Relaxed surfaces of NaCoO2 (R-3m)

Miller indices refer to the conventional cell with roughly a = 2.9 Å, c = 15.5 Å. A slab's termination, or an adsorbate's site, needn't be the most stable one. Unless it was free, the lattice is the bulk crystal's, which may come from another functional.

A (10-14) slab (7 Co, 7 Na and 14 O atoms), relaxed in r2SCAN+U:
28
Lattice="2.8795 0 0 0 6.1561 0 0 0 27.74" pbc="T T F"
Na 1.44 2.086 7.363
O 0 3.933 7.453
Co 1.44 5.144 7.686
O 0 0.287 7.75
O 1.44 5.26 9.532
Na 0 3.408 9.648
Co 0 0.388 9.681
O 1.44 1.655 9.832
O 0 0.447 11.615
Co 1.44 1.73 11.772
Na 1.44 4.8 11.775
O 0 3.013 11.933
O 1.44 1.796 13.707
Na 0 0 13.87
Co 0 3.078 13.87
O 1.44 4.361 14.033
O 0 3.143 15.807
Na 1.44 1.356 15.965
Co 1.44 4.426 15.968
O 0 5.709 16.125
O 1.44 4.501 17.908
Na 0 2.748 18.092
Co 0 5.768 18.059
O 1.44 0.896 18.208
O 0 5.869 19.99
Co 1.44 1.012 20.054
O 0 2.223 20.287
Na 1.44 4.07 20.377

A (10-17) slab (14 Co, 14 Na and 28 O atoms), relaxed in r2SCAN+U:
56
Lattice="5.759 0 0 -1.4397 7.791 0 0 0 26.4282" pbc="T T F"
Na 4.32 7.419 7.326
O 0.001 6.016 8.095
O 2.879 6.018 8.096
Co 1.44 4.791 8.377
Co 4.319 4.769 8.396
O 0.004 3.537 8.479
O 2.875 3.551 8.488
Na 1.471 1.852 9.007
Na 4.287 1.852 9.006
O 0 0.18 9.653
O 2.88 0.174 9.706
Co 0.007 6.697 9.894
Co 2.873 6.697 9.895
O 1.439 5.42 10.121
O 4.32 5.422 10.124
Na 0.001 3.692 10.748
Na 2.878 3.7 10.754
O 1.44 2.039 11.363
O 4.319 2.039 11.362
Co 0 0.769 11.537
Co 2.879 0.763 11.546
O -0.004 7.281 11.737
O 2.883 7.28 11.738
Na 1.439 5.59 12.401
Na 4.32 5.588 12.401
O 0 3.907 13.04
O 2.879 3.902 13.029
Co 1.441 2.623 13.214
Co 4.318 2.623 13.214
O 0 1.339 13.388
O 2.88 1.344 13.399
Na -0.001 7.449 14.027
Na 2.88 7.447 14.027
O 1.436 5.757 14.691
O 4.323 5.756 14.691
Co 0 4.477 14.891
Co 2.879 4.483 14.883
O 1.44 3.207 15.066
O 4.319 3.207 15.065
Na 2.881 1.546 15.674
Na -0.001 1.554 15.681
O -0.001 7.615 16.304
O 2.881 7.616 16.307
Co 1.447 6.339 16.533
Co 4.312 6.339 16.534
O 2.879 5.072 16.722
O 0 5.066 16.776
Na 1.472 3.394 17.422
Na 4.288 3.394 17.422
O -0.004 1.709 17.949
O 2.884 1.694 17.94
Co 1.44 0.477 18.033
Co 4.319 0.455 18.051
O 1.441 7.018 18.332
O 4.318 7.02 18.334
Na -0.001 5.618 19.102

A (10-11) slab (12 Co, 12 Na and 24 O atoms), relaxed in r2SCAN+U:
48
Lattice="5.4412 0 0 1.5238 5.5537 0 0 0 29.5933" pbc="T T F"
Na 1.775 5.488 7.224
O 2.107 0.895 7.978
O 2.846 3.717 8.02
Co 3.391 2.063 8.712
Co 4.173 4.819 8.728
O 4.169 0.359 9.276
O 4.873 3.132 9.33
Na 0.726 1.341 9.728
Na 1.449 4.036 9.752
O 2.784 2.212 10.458
O 3.552 5.007 10.461
Co 3.487 0.537 11.109
Co 4.231 3.316 11.121
O 4.93 1.637 11.763
O 5.689 4.407 11.763
Na 1.509 2.571 12.32
Na 2.269 5.35 12.306
O 2.791 0.727 12.899
O 3.545 3.506 12.918
Co 4.243 1.822 13.567
Co 5.004 4.598 13.568
O 4.934 0.138 14.225
O 5.695 2.917 14.227
Na 1.525 1.072 14.792
Na 2.284 3.854 14.801
O 3.556 2.009 15.366
O 4.317 4.788 15.368
Co 4.247 0.328 16.026
Co 5.008 3.104 16.026
O 5.706 1.42 16.675
O 6.46 4.199 16.694
Na 2.3 2.356 17.273
Na 3.064 5.13 17.287
O 3.561 0.519 17.83
O 4.321 3.29 17.83
Co 5.02 1.61 18.473
Co 5.763 4.389 18.484
O 1.026 2.714 19.135
O 1.781 5.473 19.133
Na 2.36 0.89 19.841
Na 3.084 3.586 19.865
O 4.378 1.795 20.263
O 5.082 4.567 20.317
Co 5.078 0.107 20.865
Co 5.859 2.864 20.881
O 0.963 1.21 21.574
O 1.703 4.032 21.615
Na 3.558 4.992 22.369

A (1 0 -1 10) slab (8 Co, 8 Na and 16 O atoms), relaxed in r2SCAN+U:
32
Lattice="2.8795 0 0 0 9.7948 0 0 0 24.8573" pbc="T T F"
Na 0 4.039 7.043
O 0 1.886 7.483
Co 1.44 0.695 7.949
O 0 9.282 8.231
O 1.44 3.985 8.728
Na 1.44 7.627 9.018
Co 0 2.771 9.193
O 1.44 1.553 9.593
O 0 6.138 10.026
Co 1.44 4.924 10.427
Na 0 9.74 10.48
O 0 3.687 10.867
O 1.44 8.239 11.363
Na 1.44 2.11 11.802
Co 0 7.019 11.755
O 1.44 5.788 12.15
O 0 0.561 12.707
Na 0 4.238 13.056
Co 1.44 9.125 13.102
O 0 7.905 13.494
O 1.44 2.662 13.99
Co 0 1.424 14.43
Na 1.44 6.403 14.377
O 1.44 0.21 14.831
O 0 4.796 15.264
Co 1.44 3.578 15.664
Na 0 8.516 15.84
O 0 2.364 16.129
O 1.44 6.862 16.626
Co 0 5.654 16.908
O 1.44 4.463 17.375
Na 1.44 2.31 17.814
